Relaxed structures: Fm-3m PbSe(100) on Fd-3m ZnGa2O4(100)

2 cells of PbSe(100) on 1 of ZnGa2O4(100), with [010] along [011]; the film is strained by −4.2% and −4.2% in the plane and +1.1% along its normal. The learned potential PET-MAD placed the film on the substrate, for up to three pairs of terminations. DFT then relaxed up to 6 Å on each side of the interface, with the rest of the substrate held and the rest of the film rigid, and the same atoms of each slab alone.

The strained slab of Fm-3m PbSe(100) alone (16 Pb and 16 Se atoms), relaxed in r2SCAN+rVV10:
32
Lattice="5.8848 0 0 0 5.8848 0 0 0 35.84" pbc="T T F"
Se 0.199 0.949 7.109
Pb 3.142 0.949 7.149
Pb 0.2 3.892 7.149
Se 3.142 3.89 7.109
Pb 0.197 0.955 10.079
Se 3.139 0.955 10.103
Se 0.197 3.898 10.103
Pb 3.139 3.897 10.079
Se 0.197 0.953 13.262
Pb 3.139 0.953 13.262
Pb 0.197 3.896 13.262
Se 3.139 3.896 13.262
Pb 0.197 0.953 16.368
Se 3.139 0.953 16.368
Se 0.197 3.896 16.368
Pb 3.139 3.896 16.368
Se 0.197 0.953 19.473
Pb 3.139 0.953 19.473
Pb 0.197 3.896 19.473
Se 3.139 3.896 19.473
Pb 0.197 0.953 22.578
Se 3.139 0.953 22.578
Se 0.197 3.896 22.578
Pb 3.139 3.896 22.578
Se 0.205 0.947 25.794
Pb 3.145 0.949 25.78
Pb 0.203 3.891 25.78
Se 3.147 3.89 25.794
Pb 0.193 0.953 28.736
Se 3.14 0.954 28.715
Se 0.198 3.896 28.715
Pb 3.135 3.896 28.736

The interface (18 Ga, 36 O, 16 Pb, 16 Se and 9 Zn atoms), relaxed in r2SCAN+rVV10:
95
Lattice="5.8848 0 0 0 5.8848 0 0 0 57.6" pbc="T T F"
O 1.43 2.676 7.181
O 4.224 3.878 7.2
Ga 5.842 3.439 7.543
Zn 2.922 2.997 8.236
O 5.827 1.24 9.338
O 0.058 4.543 9.29
Ga 1.42 0.058 9.541
O 2.95 1.308 9.463
O 2.896 4.616 9.545
Ga 4.431 5.833 9.487
Zn 0.006 2.873 10.467
O 4.272 5.873 11.446
O 1.605 0.027 11.474
Ga 2.963 1.48 11.499
Ga 2.927 4.418 11.518
O 1.61 2.937 11.596
O 4.279 2.945 11.593
Zn 5.872 0.001 12.582
O 2.942 1.605 13.494
O 2.942 4.279 13.494
Ga 1.471 2.942 13.589
Ga 4.414 2.942 13.589
O 0 1.605 13.684
O 0 4.279 13.684
Zn 2.942 0 14.629
O 1.337 2.942 15.575
O 4.548 2.942 15.575
Ga 0 1.471 15.67
Ga 0 4.414 15.67
O 1.337 0 15.765
O 4.548 0 15.765
Zn 2.942 2.942 16.71
O 0 1.337 17.655
O 0 4.548 17.655
Ga 1.471 0 17.75
Ga 4.414 0 17.75
O 2.942 1.337 17.845
O 2.942 4.548 17.845
Zn 0 2.942 18.791
O 1.605 0 19.736
O 4.279 0 19.736
Ga 2.942 1.471 19.831
Ga 2.942 4.414 19.831
O 1.605 2.942 19.926
O 4.279 2.942 19.926
Zn 5.883 5.874 20.852
O 2.953 1.602 21.825
O 2.942 4.279 21.829
Ga 1.479 2.916 21.911
Ga 4.407 2.964 21.914
O 5.862 1.61 21.955
O 0.029 4.261 21.967
Zn 3.031 0.001 22.986
Ga 5.805 1.429 23.894
O 1.284 2.892 23.888
Ga 0.06 4.424 23.922
O 4.569 2.962 23.953
O 4.683 5.813 24.015
O 1.352 0.072 24.138
Zn 2.935 2.932 25.207
Ga 2.06 0.106 25.955
O 3.411 1.292 26.063
O 1.906 4.213 26.172
Se 0.76 1.048 27.771
Pb 3.859 1.164 28.447
Pb 1.209 3.954 28.477
Se 4.123 4.034 28.59
Pb 4.157 3.989 31.603
Se 4.147 1.043 31.736
Se 1.212 3.964 31.73
Pb 1.194 1.018 31.845
Se 1.204 1.027 34.787
Pb 4.147 1.027 34.787
Pb 1.204 3.969 34.787
Se 4.147 3.969 34.787
Pb 1.204 1.027 37.892
Se 4.147 1.027 37.892
Se 1.204 3.969 37.892
Pb 4.147 3.969 37.892
Se 1.204 1.027 40.998
Pb 4.147 1.027 40.998
Pb 1.204 3.969 40.998
Se 4.147 3.969 40.998
Pb 1.204 1.027 44.103
Se 4.147 1.027 44.103
Se 1.204 3.969 44.103
Pb 4.147 3.969 44.103
Se 1.212 1.021 47.319
Pb 4.153 1.022 47.305
Pb 1.21 3.965 47.305
Se 4.155 3.963 47.319
Se 4.148 1.027 50.24
Se 1.206 3.969 50.24
Pb 1.201 1.027 50.261
Pb 4.143 3.969 50.261
